Relaxed surfaces of Mg3LaSb5Se6S6 (Cm)

Miller indices refer to the conventional cell with roughly a = 12.7 Å, b = 11.8 Å, c = 8.0 Å, beta = 103.5°. A slab's termination, or an adsorbate's site, needn't be the most stable one. Unless it was free, the lattice is the bulk crystal's, which may come from another functional.

A (001) slab (2 La, 6 Mg, 12 S, 10 Sb and 12 Se atoms), relaxed in r2SCAN with the first 12 atoms held:
42
Lattice="8.6459 0 0 -0.6347 8.6226 0 0 0 28.6146" pbc="T T F"
Sb 0.653 2.091 12.232
Sb 3.459 4.819 12.228
Sb 5.974 7.818 12.232
Se 3.278 2.262 12.979
Se 5.996 5.187 12.979
Se -0.056 8.085 13.055
Se 0.086 2.699 15.559
Se 2.623 5.596 15.635
Se 5.326 8.339 15.559
La -0.371 8.377 16.233
Sb 2.562 3.001 16.289
Sb 5.207 5.847 16.289
Se 4.59 1.016 7.78
Se 7.335 3.971 7.78
Se 1.195 6.923 7.839
Sb 1.14 4.339 8.498
Sb 3.768 7.167 8.498
La 7.453 1.108 8.638
S 1.381 1.364 9.946
S 4.112 4.212 9.943
S 6.752 7.145 9.946
Mg 4.021 1.685 10.38
Mg 6.625 4.489 10.38
Mg 0.692 7.39 10.501
S 0.562 4.818 10.836
S 3.247 7.708 10.836
S 6.561 1.937 11.044
S 2.781 0.089 17.694
S 5.502 2.921 17.738
S 8.126 5.842 17.694
Mg 5.47 0.374 18.212
Mg 8.039 3.14 18.212
Mg 2.105 6.077 18.303
S 1.947 3.526 18.617
S 4.638 6.422 18.617
S 7.995 0.605 18.709
Sb 2.076 0.729 19.97
Sb 4.875 3.504 20.019
Sb 7.436 6.498 19.97
Se 4.672 0.948 20.743
Se 7.409 3.893 20.743
Se 1.337 6.791 20.765

A (10-1) slab (3 La, 9 Mg, 18 S, 15 Sb and 18 Se atoms), relaxed in r2SCAN with the first 21 atoms held:
63
Lattice="11.7698 0 0 0 13.297 0 0 0 26.1606" pbc="T T F"
Se 2.036 5.87 11.511
Se 9.734 5.87 11.511
Se 5.885 6.007 11.507
S 0 9.17 11.784
S 3.945 9.223 11.759
S 7.824 9.223 11.759
Sb 3.942 4.987 13.041
Sb 7.828 4.987 13.041
Sb 3.908 11.406 12.975
Sb 7.861 11.406 12.975
Mg 1.895 8.068 13.133
Mg 9.875 8.068 13.133
Sb 0 11.241 13.087
Mg 5.885 8.146 13.232
La 0 4.527 13.301
S 3.899 7.022 14.474
S 7.871 7.022 14.474
S 0 7.019 14.59
Se 1.997 10.372 14.634
Se 9.773 10.372 14.634
Se 5.885 10.474 14.654
Se 3.84 10.839 7.774
Se 7.93 10.839 7.774
Se 0 10.958 7.755
S 5.885 0.905 7.929
S 1.945 1.019 7.986
S 9.825 1.019 7.986
Sb 5.885 2.895 9.218
Mg 3.92 13.107 9.21
Mg 7.85 13.107 9.21
Mg 0 13.171 9.242
Sb 1.974 2.984 9.315
Sb 9.796 2.984 9.315
Sb 1.929 10.044 9.332
Sb 9.841 10.044 9.332
La 5.885 9.82 9.683
S 1.971 12.087 10.712
S 9.799 12.087 10.712
Se 3.944 2.17 10.883
Se 7.826 2.17 10.883
S 5.885 12.252 10.867
Se 0 2.202 10.991
Se 3.678 0.876 15.03
Se 8.092 0.876 15.03
Se 0 0.79 15.238
S 1.947 4.103 15.448
S 9.823 4.103 15.448
S 5.885 4.086 15.561
La 5.885 13.045 16.519
Sb 1.939 6.223 16.706
Sb 9.831 6.223 16.706
Sb 1.971 0.043 16.808
Sb 9.799 0.043 16.808
Sb 5.885 6.136 16.868
Mg 4.019 2.998 17.045
Mg 7.751 2.998 17.045
Mg 0 3.069 17.068
S 5.885 1.711 18.215
S 1.972 1.953 18.237
S 9.798 1.953 18.237
Se 3.877 5.304 18.402
Se 7.893 5.304 18.402
Se 0 5.393 18.361

A (11-1) slab (2 La, 6 Mg, 12 S, 10 Sb and 12 Se atoms), relaxed in r2SCAN with the first 17 atoms held:
42
Lattice="8.6459 0 0 -0.7246 10.68 0 0 0 28.7568" pbc="T T F"
Se 7.383 8.416 12.021
Sb 0.706 3.535 12.216
Sb 4.798 9.063 12.29
Se 6.727 4.194 12.607
S 1.865 10.099 13.265
Mg 0 0 13.483
S 6.095 0.492 13.482
Se 1.273 6.364 14.068
Sb 3.397 1.539 14.315
Sb 7.443 7.101 14.353
Se 0.781 2.319 14.688
S 4.509 8.073 15.38
Mg 1.987 8.571 15.517
S -0.572 9.167 15.59
Se 4.045 4.309 16.23
Sb 5.187 10.149 16.485
La 1.095 4.824 16.666
Se 2.509 1.605 7.979
Sb 0.135 2.412 8.555
S 5.767 3.371 9.129
S 0.879 4.498 9.412
Mg 3.332 3.819 9.566
Se 4.697 10.264 9.981
Sb 6.295 5.484 10.273
La 2.558 0.036 10.455
Se 3.903 6.17 10.635
S -0.074 1.391 11.043
Mg 5.875 1.937 11.255
S 3.358 2.384 11.618
Se 3.368 0.223 16.739
S 7.365 6.361 17.35
Mg 4.722 6.609 17.549
S 2.208 7.233 17.897
Se 7.16 2.699 17.987
Sb 4.669 3.089 18.442
Sb 7.893 8.461 18.559
Se 5.346 8.967 18.892
Mg 7.402 4.894 19.437
S 1.209 4.183 19.534
S 4.94 5.196 19.712
Sb 2.026 6.342 20.209
Se 8.16 7.126 20.826
